Relaxed surfaces of GaLuCsRbO4 (I-4)

Miller indices refer to the conventional cell with roughly a = 6.0 Å, c = 8.7 Å. A slab's termination, or an adsorbate's site, needn't be the most stable one. Unless it was free, the lattice is the bulk crystal's, which may come from another functional.

A (100) slab (4 Cs, 4 Ga, 4 Lu, 16 O and 4 Rb atoms), relaxed in r2SCAN with the first 14 atoms held:
32
Lattice="6.0415 0 0 0 8.5263 0 0 0 28.6985" pbc="T T F"
O 4.649 1.029 12.183
Ga 0 0 12.839
Lu 3.021 2.132 12.839
Cs 0 4.263 12.839
Rb 3.021 6.395 12.839
O 1.393 1.029 13.495
O 5.386 7.497 14.231
O 3.677 3.234 14.467
O 1.628 5.293 15.204
Cs 3.021 0 15.86
Rb 0 2.132 15.86
Ga 3.021 4.263 15.86
Lu 0 6.395 15.86
O 4.413 5.293 16.516
Cs 3.119 7.681 7.491
O 5.717 7.917 8.467
O 1.957 5.507 9.045
Lu 0.176 6.464 9.74
Rb 6.005 1.74 9.85
Ga 3.054 4.56 10.045
O 4.785 4.907 10.107
O 2.418 3.401 11.247
O 0.628 7.332 11.573
O 2.393 3.069 17.126
O 0.603 7.665 17.451
O 4.277 0.644 18.592
Ga 6.009 0.296 18.654
Rb 3.058 6.003 18.848
Lu 2.845 2.201 18.958
O 1.064 1.244 19.653
O 3.346 3.654 20.232
Cs 5.943 3.418 21.208

A (101) slab (3 Cs, 3 Ga, 3 Lu, 12 O and 3 Rb atoms), relaxed in r2SCAN with the first 8 atoms held:
24
Lattice="6.0415 0 0 -3.0207 5.2249 0 0 0 29.936" pbc="T T F"
Ga 3.021 1.732 13.119
O 1.628 2.951 13.179
O 2.365 0.087 13.661
O 4.413 2.193 14.25
Lu 0 3.471 14.352
Cs 3.021 5.21 15.584
O 0.656 3.429 16.317
Rb 3.021 1.725 16.817
O 4.46 1.481 8.196
Ga 5.715 0.415 8.764
O 2.407 4.006 9.371
O 1.182 0.991 9.475
Lu 2.94 2.031 9.486
Cs -0.202 3.761 10.572
O 3.681 1.646 11.382
Rb 5.968 0.114 12.081
Ga -0.018 3.484 18.04
O -1.375 4.745 18.085
O -0.718 1.875 18.651
O 1.37 3.896 19.209
Lu 3.007 5.219 19.277
Cs 2.897 1.669 20.513
O 0.701 0.045 21.161
Rb -0.212 3.373 21.414

A (112) slab (4 Cs, 4 Ga, 4 Lu, 16 O and 4 Rb atoms), relaxed in r2SCAN with the first 14 atoms held:
32
Lattice="6.0353 0 0 0 8.544 0 0 0 28.6196" pbc="T T F"
O 4.939 1.449 12.113
O 1.753 0.521 12.179
Ga 0 0 12.473
Lu 3.018 2.136 12.473
Cs 0 4.272 12.473
Rb 3.018 6.408 12.473
O 5.737 8.023 14.225
O 2.653 2.823 14.394
O 1.915 5.721 15.13
O 4.764 4.793 15.196
Cs 3.011 0 15.491
Rb 6.029 2.136 15.491
Ga 3.011 4.272 15.491
Lu 6.029 6.408 15.491
Cs 3.094 7.989 7.385
O 5.781 8.032 8.257
O 2.15 5.951 9.189
O 4.969 4.677 9.271
Lu 0.108 6.489 9.466
Rb 0.078 1.857 9.572
Ga 3.266 4.694 9.726
O 2.675 3.669 11.064
O 5.728 7.035 11.441
O 2.705 3.576 17.147
O 5.7 7.199 17.428
Ga 0.215 0.152 18.216
O 5.154 1.528 18.406
O 1.935 0.418 18.52
Lu 3.152 2.219 18.626
Rb 3.027 5.9 18.638
O 3.058 3.42 20.208
Cs 0.093 3.262 20.766

A (301) slab (6 Cs, 6 Ga, 6 Lu, 24 O and 6 Rb atoms), relaxed in r2SCAN with the first 19 atoms held:
48
Lattice="6.0415 0 0 -3.0207 13.1414 0 0 0 29.3486" pbc="T T F"
Rb 3.021 6.224 12.461
O -1.393 9.451 12.549
Ga 0 8.298 12.951
O 3.677 2.773 13.319
Lu 3.021 10.373 13.441
O 1.393 9.149 13.826
Cs 0 12.447 13.931
O -0.656 6.976 14.07
Rb 0 1.38 14.421
O 1.628 4.607 14.509
Ga 3.021 3.455 14.911
O -2.365 11.071 15.279
Lu 0 5.529 15.401
O 4.413 4.306 15.786
Cs 3.021 7.604 15.891
O 2.365 2.133 16.03
Rb 0 9.678 16.381
O 1.628 12.905 16.469
Ga 3.021 11.753 16.871
Cs 3.161 8.769 7.49
O 1.763 6.31 8.428
O -0.26 9.02 8.568
Ga 2.935 5.35 9.304
Lu 0.148 7.269 9.432
O 4.568 5.951 9.54
O 2.547 4.023 10.443
Rb -0.031 10.836 10.446
O 4.474 1.154 10.549
Ga 5.789 0.312 11.343
Lu 2.972 2.264 11.444
O 0.681 7.49 11.441
Cs -0.11 4.364 11.663
O 1.296 1.059 11.758
O 2.401 11.931 12.168
O 0.594 6.252 17.315
Lu 3.009 0.699 17.408
O 2.431 10.263 17.84
O -1.729 12.674 17.798
Cs 0.072 2.52 18.07
Rb 3.087 4.534 18.267
Ga -0.099 7.162 18.689
O 4.195 7.428 18.709
O 3.632 1.798 18.976
Lu 2.803 8.935 19.396
O 0.971 7.941 19.845
Rb 2.743 12.523 20.072
O 3.286 10.014 20.994
Cs -0.167 9.621 21.916

A (123) slab (6 Cs, 6 Ga, 6 Lu, 24 O and 6 Rb atoms), relaxed in r2SCAN with the first 17 atoms held:
48
Lattice="6.0353 0 0 -3.0239 13.1664 0 0 0 29.4855" pbc="T T F"
Rb 3.005 3.462 12.84
Ga -0.012 1.383 13.329
O 3.297 6.339 13.463
O 4.27 0.944 13.735
Lu -0.019 12.471 13.819
O 1.083 0.056 14.012
O 0.346 3.045 14.065
Cs 2.999 10.391 14.308
Rb -0.019 8.312 14.798
Ga 2.999 6.233 15.287
O 0.273 11.189 15.421
O 1.246 5.794 15.693
Lu -0.019 4.154 15.777
O 4.095 4.906 15.97
O 3.357 7.894 16.023
Cs 2.999 2.075 16.266
Rb 2.993 13.162 16.756
Cs 2.858 0.869 7.744
O 5.511 0.666 8.668
O 1.552 3.397 8.849
Ga 2.797 4.371 9.602
Lu -0.088 2.316 9.694
O 4.335 3.629 10.05
O 2.549 5.946 10.398
Rb 2.863 12.082 10.717
O -1.866 9.062 11.548
O 0.393 1.595 11.564
Lu 2.843 7.439 11.79
Ga -0.195 9.581 11.771
Cs -0.121 5.322 11.886
O 1.002 8.325 12.142
O 0.244 11.259 12.093
Ga -0.085 11.089 17.229
O 0.356 3.163 17.607
O -1.863 10.718 17.56
Lu 2.93 9.043 17.745
O 0.908 9.671 17.888
O 0.257 12.788 17.91
Cs -0.1 6.981 18.298
Rb 2.932 5.031 18.623
Ga -0.296 2.326 19.046
O 3.459 7.806 19.25
O 4.027 2.434 19.457
Lu 2.842 0.617 19.686
O 0.786 1.157 19.797
Rb -0.528 10.029 20.299
O 0.117 12.545 21.214
Cs 2.826 12.715 22.008
